Relaxed surfaces of AgGe2GaP4 (I-42m)

Miller indices refer to the conventional cell with roughly a = 5.4 Å, c = 11.2 Å. A slab's termination, or an adsorbate's site, needn't be the most stable one. Unless it was free, the lattice is the bulk crystal's, which may come from another functional.

A (102) slab (6 Ag, 6 Ga, 12 Ge and 24 P atoms), relaxed in r2SCAN:
48
Lattice="5.4566 0 0 0 15.5641 0 0 0 24.1899" pbc="T T F"
P 1.103 5.868 6.62
P 1.71 2.214 7.142
P 1.321 13.496 7.124
P 1.394 9.73 7.239
Ag 0.419 0.175 7.535
Ge 0.431 4.019 7.74
Ga 0.259 7.716 7.658
Ge 0.276 11.686 7.969
Ag 2.385 5.813 8.82
P 3.815 11.703 9.15
Ga 2.593 13.789 9.06
P 4.077 0.076 9.173
Ge 2.711 1.987 9.221
P 4.005 7.705 9.224
Ge 2.679 9.651 9.194
P 4.054 3.982 9.256
Ag 5.419 11.76 10.979
Ge 5.409 0.072 11.142
P 1.29 5.884 11.084
P 1.281 9.7 11.086
P 1.367 13.749 11.092
P 1.288 2.045 11.192
Ga 5.37 3.98 11.201
Ge 5.366 7.778 11.179
Ge 2.638 6.003 13.01
Ga 2.642 9.801 12.989
P 4.016 11.736 12.998
Ge 2.681 13.709 13.048
P 4.095 0.032 13.098
P 4.01 4.08 13.104
P 4.018 7.897 13.106
Ag 2.691 2.021 13.211
P 1.326 9.799 14.934
P 1.087 2.078 15.04
Ge 5.407 4.13 14.996
P 1.276 6.076 14.966
Ge 5.439 11.794 14.969
P 1.349 13.705 15.017
Ga 5.322 15.556 15.13
Ag 5.113 7.968 15.37
Ge 3.004 2.095 16.221
Ge 3.159 9.762 16.45
Ga 2.987 6.065 16.532
Ag 3.147 13.605 16.655
P 4.122 4.051 16.951
P 4.439 11.567 17.048
P 4.05 0.285 17.066
P 3.831 7.913 17.57

A (100) slab (4 Ag, 4 Ga, 8 Ge and 16 P atoms), relaxed in r2SCAN:
32
Lattice="5.4566 0 0 0 11.0969 0 0 0 25.2513" pbc="T T F"
P 3.448 4.766 7.544
P 2.009 6.331 7.544
Ge 2.322 2.722 8.423
Ge 3.135 8.375 8.423
Ga 0 5.548 8.653
Ag 0 0 8.931
P 3.928 1.564 9.824
P 1.528 9.533 9.824
P 1.19 4.078 10.008
P 4.267 7.018 10.008
Ga 2.728 0 11.137
Ag 2.728 5.548 11.212
Ge 5.312 2.741 11.32
Ge 0.144 8.355 11.32
P 1.342 1.376 12.546
P 4.114 9.72 12.546
P 4.071 4.172 12.705
P 1.386 6.925 12.705
Ge 2.584 2.807 13.932
Ge 2.873 8.29 13.932
Ag 0 0 14.039
Ga 0 5.548 14.114
P 3.918 1.47 15.243
P 1.538 9.627 15.243
P 1.2 3.985 15.427
P 4.257 7.112 15.427
Ag 2.728 5.548 16.32
Ga 2.728 0 16.598
Ge 5.05 2.827 16.829
Ge 0.406 8.27 16.829
P 0.72 0.782 17.707
P 4.737 10.314 17.707

A (211) slab (5 Ag, 5 Ga, 10 Ge and 20 P atoms), relaxed in r2SCAN with the first 15 atoms held:
40
Lattice="6.7582 0 0 0.1495 10.2567 0 0 0 26.0022" pbc="T T F"
Ag 2.352 5.87 11.056
P 3.405 1.485 11.311
Ge 1.176 2.209 11.652
P 2.376 8.112 11.967
Ga 0.149 8.805 12.248
P 1.202 4.387 12.584
Ge 5.731 5.144 12.844
P 0.074 0.724 13.131
Ag 4.555 1.484 13.44
P 5.757 7.355 13.694
Ge 3.529 8.079 14.036
P 4.579 3.726 14.35
Ga 2.352 4.419 14.631
P 3.405 0 14.967
Ge 1.176 0.758 15.227
P 4.313 5.829 7.443
P 3.566 3.774 7.813
Ga 2.68 7.369 8.052
P 2.797 9.617 8.17
P 0.921 6.148 8.848
Ge 1.564 4.029 8.935
Ag 0.523 10.118 8.899
Ge 5.468 6.563 9.42
P 0.146 2.267 9.529
Ga 4.627 2.962 9.836
P 5.688 8.807 10.16
Ge 3.455 9.561 10.393
P 4.606 5.042 10.892
P 2.428 6.594 15.51
P 1.095 2.977 16.032
Ag 6.791 7.263 16.02
Ge 5.598 3.565 16.482
P 0.166 9.685 16.693
Ga 4.504 0.082 17.106
Ge 4.125 6.836 17.146
P 5.858 5.552 17.696
Ag 2.644 2.75 17.771
P 4.878 2.146 18.161
Ge 1.201 8.508 18.398
P 3.644 8.635 18.45

A (103) slab (8 Ag, 8 Ga, 16 Ge and 32 P atoms), relaxed in r2SCAN:
64
Lattice="5.4566 0 0 0 19.7766 0 0 0 26.6471" pbc="T T F"
P 1.525 4.98 7.55
Ga 0.85 2.619 7.708
P 1.503 8.714 8.156
P 3.315 14.302 8.204
P 3.803 18.421 8.23
Ag 2.585 0.832 8.544
Ge 0.448 6.754 8.616
Ge 2.776 16.512 8.921
P 4.221 2.674 9.002
Ag 0.497 10.761 8.969
P 1.732 12.983 9.177
Ge 2.847 4.543 9.403
Ge 5.248 14.36 9.736
P 3.991 6.587 9.803
P 0.792 16.443 9.95
Ga 2.77 8.626 10.115
Ga 5.1 18.526 10.17
P 1.244 0.456 10.575
P 4.188 10.498 10.638
Ge 5.398 2.344 10.997
Ge 2.749 12.291 11.249
P 1.395 4.226 11.277
Ag 0.127 6.29 11.622
P 4.04 14.156 11.705
Ag 2.527 16.126 11.682
P 1.516 8.234 12.124
P 3.941 18.066 12.18
Ge 2.548 0.131 12.541
Ge 0.051 10.021 12.585
P 3.988 2.02 12.905
Ga 2.743 3.983 13.139
P 1.356 11.928 13.106
P 4.084 5.896 13.541
Ga 0.015 13.842 13.509
P 1.26 15.805 13.742
Ge 2.78 7.804 14.062
Ge 5.276 17.694 14.106
P 4.244 9.591 14.523
P 1.213 19.535 14.467
P 1.312 3.669 14.942
Ag 5.256 1.699 14.965
Ag 2.855 11.535 15.025
Ge 0.02 5.534 15.398
P 4.124 13.598 15.371
Ge 2.67 15.481 15.65
P 1.46 7.327 16.009
P 3.973 17.369 16.072
Ga 0.042 9.199 16.533
Ga 2.371 19.076 16.477
P 3.521 1.382 16.697
P 1.262 11.238 16.844
Ge 2.52 3.465 16.911
Ge 0.118 13.282 17.244
P 4.461 4.842 17.47
P 1.492 15.151 17.645
Ge 0.047 1.313 17.726
Ag 3.225 7.063 17.678
Ge 3.177 11.071 18.031
Ag 5.313 16.993 18.103
P 0.587 3.523 18.443
P 1.075 19.18 18.417
P 4.231 9.11 18.491
Ga 3.578 15.205 18.939
P 4.253 12.845 19.097

A (213) slab (12 Ag, 12 Ga, 24 Ge and 48 P atoms), relaxed in r2SCAN with the first 36 atoms held:
96
Lattice="12.2014 0 0 -2.4403 13.2942 0 0 0 26.9033" pbc="T T F"
Ge 3.66 6.347 11.274
Ge 2.44 12.994 11.274
P 1.816 4.888 11.556
P 0.596 11.535 11.556
Ga 6.101 3.36 11.783
Ga 4.881 10.007 11.783
P 4.312 1.862 12.057
P 3.092 8.509 12.057
Ge 8.541 0.372 12.292
Ge 7.321 7.019 12.292
P 5.505 5.514 12.505
P 4.284 12.161 12.505
Ag 9.761 4.031 12.802
Ag 8.541 10.679 12.802
P 7.889 2.518 13.052
P 6.669 9.165 13.052
Ge 0 1.044 13.311
Ge -1.22 7.691 13.311
P 9.137 6.232 13.593
P 7.917 12.879 13.593
Ga 1.22 4.703 13.82
Ga 0 11.35 13.82
P -0.568 3.206 14.094
P -1.789 9.853 14.094
Ge 3.66 1.716 14.329
Ge 2.44 8.363 14.329
P 1.844 0.211 14.542
P 0.624 6.858 14.542
Ag 4.881 5.375 14.839
Ag 3.66 12.022 14.839
P 3.009 3.862 15.089
P 1.789 10.509 15.089
Ge 7.321 2.388 15.348
Ge 6.101 9.035 15.348
P 5.477 0.928 15.629
P 4.257 7.576 15.629
P -1.23 8.324 7.725
P 2.83 2.758 7.873
Ge 4.098 11.233 7.908
P -0.019 6.476 7.972
P -0.731 12.286 8.003
Ga 3.452 0.566 8.241
P 2.334 9.569 8.168
Ge 0.166 10.126 8.215
Ga 2.083 7.309 8.298
Ge 4.446 3.996 8.83
Ge 8.498 5.18 8.836
P 4.088 6.333 8.948
Ge 7.479 11.693 8.892
P 3.004 13.061 9.029
Ag 5.893 7.965 9.062
Ag 7.224 1.372 9.153
P 6.639 3.648 9.486
P 5.58 10.32 9.519
Ga 9.79 8.601 9.813
P 9.245 0.455 10.061
P 7.962 7.152 10.052
Ga 10.855 2.069 10.261
Ge -0.101 5.796 10.316
Ge -1.298 12.281 10.298
P 10.296 4.271 10.362
P 9.137 10.777 10.441
Ag 2.601 2.744 10.451
Ag 1.339 9.384 10.537
P 0.68 1.224 11.027
P -0.608 7.905 11.134
Ga 7.355 12.861 15.84
Ga 8.785 6.088 15.93
P 6.909 4.57 16.076
Ge 9.799 9.721 16.339
P 5.616 11.149 16.361
Ge 11.031 3.142 16.464
P 7.953 8.215 16.603
P 9.06 1.615 16.737
Ag 1.154 0.308 16.904
Ag -0.227 6.901 16.921
P 9.093 11.849 17.147
Ge 2.126 3.742 17.313
P 10.317 5.131 17.423
Ge 1.026 10.337 17.355
Ga 4.494 1.118 17.69
Ge 5.435 4.761 17.809
Ga 3.366 7.32 17.809
P -0.867 9.106 17.93
P 0.394 2.363 17.982
Ge 7.208 10.918 18.143
P 1.582 5.807 18.165
Ag 7.251 0.858 18.272
P 1.008 12.493 18.529
Ge 4.201 10.902 18.629
P 3.992 3.165 18.671
Ag 6.67 8.453 18.666
P 2.579 9.325 18.762
P 5.202 6.551 19.137
P 3.055 12.774 19.413
P 6.042 10.575 20.026

A (101) slab (9 Ag, 9 Ga, 18 Ge and 36 P atoms), relaxed in r2SCAN with the first 36 atoms held:
72
Lattice="6.7582 0 0 -0.1495 14.9766 0 0 0 29.6804" pbc="T T F"
P 2.329 3.48 11.451
P 4.531 8.472 11.451
P -0.024 13.464 11.451
Ge 5.731 0.453 12.097
Ge 1.176 5.445 12.097
Ge 3.379 10.437 12.097
P 5.706 4.904 12.687
P 1.15 9.896 12.687
P 3.353 14.888 12.687
Ag 2.352 1.944 13.321
Ag 4.555 6.936 13.321
Ag 0 11.929 13.321
P 0.076 1.424 13.955
P 2.279 6.416 13.955
P 4.481 11.408 13.955
Ge 5.731 3.435 14.545
Ge 1.176 8.427 14.545
Ge 3.379 13.42 14.545
P 3.503 2.962 15.191
P 5.706 7.954 15.191
P 1.15 12.946 15.191
Ga 2.352 4.926 15.769
Ga 4.555 9.918 15.769
Ga 0 14.911 15.769
P 0.126 4.452 16.347
P 2.329 9.444 16.347
P 4.531 14.436 16.347
Ge 3.529 1.425 16.993
Ge 5.731 6.417 16.993
Ge 1.176 11.41 16.993
P 1.3 0.884 17.584
P 3.503 5.876 17.584
P 5.706 10.868 17.584
Ag 0.149 2.916 18.217
Ag 2.352 7.908 18.217
Ag 4.555 12.901 18.217
Ge 0.301 0.203 7.52
P 5.444 13.468 7.593
Ag 4.584 0.578 8.591
P 6.394 10.264 8.847
Ag 0.061 5.155 8.909
P 4.361 5.341 8.906
Ag 1.889 10.949 8.882
P 2.134 0.634 9.026
Ge 1.073 2.733 9.564
Ge 5.68 12.338 9.623
Ge 3.479 7.056 10.048
P 1.173 6.913 10.23
P 5.682 1.966 10.302
P 3.429 11.999 10.303
Ga 4.541 3.961 10.835
Ga 0.05 9.001 10.757
Ga 2.191 14 10.82
P 0.072 7.314 18.749
P 2.222 12.251 18.818
P 4.536 2.468 18.868
Ge 1.25 14.284 19.344
Ge 5.934 9.335 19.409
Ge 3.306 4.435 19.472
P 3.667 9.267 19.974
P 5.802 14.141 20.092
P 1.198 3.951 20.241
Ga 4.252 0.665 20.258
Ga -0.011 5.926 20.624
Ga 2.165 10.963 20.798
Ge 3.15 7.33 20.963
Ge 5.23 12.153 21.045
P 4.46 5.453 21.279
P 2.359 14.698 21.42
P 0.338 9.578 21.485
P 1.134 7.577 22.028
P 3.186 12.733 22.068
